Relaxed structures from a DFT study of these cases:
- bulk polar (Pca21) Hf0.5Zr0.5O2; ordered alloy, stress-free
- bulk rock-salt TiN; stress-free
- a shorted capacitor of polar (Pca21) Hf0.5Zr0.5O2 (001) between Ti-ended TiN(111) electrodes; 6 cation planes thick, ordered alloy, rock-salt TiN strained to fit the film, abrupt single-domain model

They can include metastable forms, forms that only their symmetry keeps from distorting, and reference structures, such as a clean host or a free molecule. Many lattices were held, and may come from another functional. Learned potentials proposed many of the starting structures, and made any amorphous part.

A periodic stack of film and electrode (18 Hf, 30 N, 72 O, 40 Ti and 18 Zr atoms), relaxed in r2SCAN+rVV10 with its third lattice vector free:
178
Lattice="5.2453 0 0 0.0046 15.1053 0 0.9339 -7.6687 24.8694" pbc="T T T"
Zr 2.616 12.486 0.036
O 0.834 1.418 0.722
O 3.499 5.878 0.686
O 3.468 0.774 0.83
O 0.881 6.479 0.756
O 3.524 10.903 0.823
O 0.885 11.44 0.775
O 4.1 3.421 1.022
O 1.466 3.846 1.04
O 4.13 8.478 1.121
O 1.483 13.874 1.09
O 1.488 8.865 1.215
O 4.157 13.53 1.187
Hf 0.19 2.442 2.397
Zr 2.819 4.824 2.374
Zr 2.832 -0.234 2.481
Hf 0.25 7.504 2.458
Zr 2.852 9.854 2.496
Hf 0.233 12.509 2.458
O 1.92 1.437 3.193
O 4.58 5.852 3.194
O 1.952 6.473 3.239
O 1.992 11.536 3.229
O 4.547 0.831 3.29
O 4.623 10.862 3.274
O 3.863 3.472 3.616
O 1.229 3.807 3.629
O 3.916 8.482 3.719
O 3.899 13.515 3.741
O 1.24 13.879 3.709
O 1.272 8.847 3.756
Zr 2.539 2.403 4.941
Hf 5.161 4.811 4.909
Hf 5.117 -0.242 5.008
Zr 2.541 7.48 4.997
Hf 5.158 9.827 5.014
Zr 2.529 12.527 5.021
O 0.759 1.433 5.697
O 3.442 5.82 5.717
O 3.421 0.784 5.819
O 0.808 6.439 5.791
O 3.42 10.828 5.761
O 0.796 11.484 5.754
O 4.125 3.459 6.142
O 1.483 3.802 6.186
O 4.089 -1.601 6.3
O 1.448 -1.227 6.264
O 4.139 8.459 6.285
O 1.497 8.833 6.294
Hf 5.455 2.474 7.436
Zr 2.855 4.803 7.456
Hf 0.288 7.493 7.536
Hf 5.486 12.501 7.515
Zr 2.82 -0.278 7.636
Zr 2.899 9.833 7.552
O 1.883 1.455 8.108
O 4.613 5.852 8.318
O 1.991 6.455 8.344
O 4.657 10.794 8.314
O 2.001 11.516 8.288
O 4.469 0.943 8.503
O 3.943 3.47 8.641
O 1.324 3.775 8.731
O 3.984 -1.729 8.813
O 1.185 -1.222 8.771
O 4.007 8.431 8.838
O 1.38 8.851 8.849
Zr 2.627 2.213 9.876
Hf 5.217 4.74 9.962
Zr 2.456 -2.475 10.05
Hf 4.855 -0.273 10.117
Zr 2.568 7.483 10.116
Hf 5.162 9.775 10.08
O 1.017 1.123 10.913
O 1.273 6.045 11.014
O 3.851 11.14 10.978
O 1.205 11.156 11.023
O 3.949 3.603 11.059
O 3.913 6.12 11.063
O 1.012 -1.477 11.26
O 1.338 3.517 11.266
O 3.78 1.145 11.404
O 1.257 8.618 11.377
O 3.924 8.63 11.358
O 3.745 -1.501 11.523
Zr 2.269 -0.08 12.173
Hf 5.251 7.207 12.322
Hf 5.142 -2.911 12.366
Hf 5.171 2.5 12.353
Zr 2.612 4.836 12.357
Zr 2.604 9.943 12.476
O 3.465 -3.249 13.632
O 0.901 1.175 13.631
O 3.458 2.857 13.6
O 0.824 10.608 13.614
O 0.79 -1.665 13.79
O 3.378 -0.161 13.887
Ti 1.752 2.882 14.916
Ti 4.287 4.392 14.867
Ti 1.641 5.951 14.904
Ti 4.313 10.404 14.945
Ti 1.693 -3.169 15.015
Ti 4.25 1.356 15.01
Ti 4.239 7.417 14.991
Ti 1.593 8.984 14.986
Ti 4.26 -1.669 15.053
Ti 1.622 -0.159 15.08
N 5.186 2.874 16.043
N 2.54 4.403 16.047
N 5.148 5.912 16.018
N 2.486 7.443 16.032
N 2.536 -4.673 16.121
N 5.164 -3.165 16.117
N 2.529 1.368 16.117
N 5.115 8.926 16.098
N 2.518 -1.655 16.165
N 5.125 -0.152 16.15
Ti 0.767 4.402 17.211
Ti 3.395 5.902 17.218
Ti 0.746 -4.662 17.31
Ti 3.407 -3.164 17.322
Ti 0.792 -1.655 17.343
Ti 3.419 -0.139 17.321
Ti 0.797 1.376 17.291
Ti 3.41 2.897 17.255
Ti 0.778 7.414 17.257
Ti 3.381 8.926 17.276
N 4.269 -4.672 18.544
N 4.283 1.376 18.523
N 1.669 2.885 18.492
N 4.288 4.4 18.466
N 1.646 5.91 18.48
N 4.259 7.422 18.5
N 1.639 8.932 18.518
N 1.654 -3.166 18.555
N 4.279 -1.654 18.56
N 1.652 -0.132 18.56
Ti 5.148 2.877 19.741
Ti 2.53 4.413 19.693
Ti 5.12 5.915 19.706
Ti 2.516 7.417 19.74
Ti 2.532 -4.672 19.78
Ti 5.141 -3.166 19.81
Ti 2.531 -1.641 19.805
Ti 5.155 -0.137 19.81
Ti 2.545 1.365 19.775
Ti 5.156 8.924 19.755
N 3.432 2.897 20.896
N 0.816 4.401 20.872
N 3.39 5.9 20.893
N 5.987 7.424 20.943
N 3.373 -6.182 20.959
N 0.801 -4.666 20.972
N 3.419 -3.178 21.024
N 6.014 -1.634 20.999
N 3.402 -0.135 20.989
N 6.021 1.369 20.983
Ti 1.708 2.895 21.994
Ti 4.323 4.394 21.962
Ti 1.658 5.921 21.994
Ti 1.58 -6.165 22.102
Ti 4.316 -4.725 22.078
Ti 1.671 -3.134 22.061
Ti 4.282 -1.659 22.109
Ti 1.678 -0.134 22.143
Ti 4.234 1.398 22.127
Ti 4.188 7.405 22.059
O 5.229 2.992 23.198
O 2.602 4.428 23.162
O 2.367 7.356 23.333
O 5.129 -6.336 23.354
O 2.392 1.454 23.442
O 5.031 5.915 23.389
Zr 3.497 -5.28 24.786
Hf 6.116 -2.772 24.827
Zr 3.477 -0.186 24.798
Hf 6.132 2.157 24.849
Hf 6.026 7.307 24.767
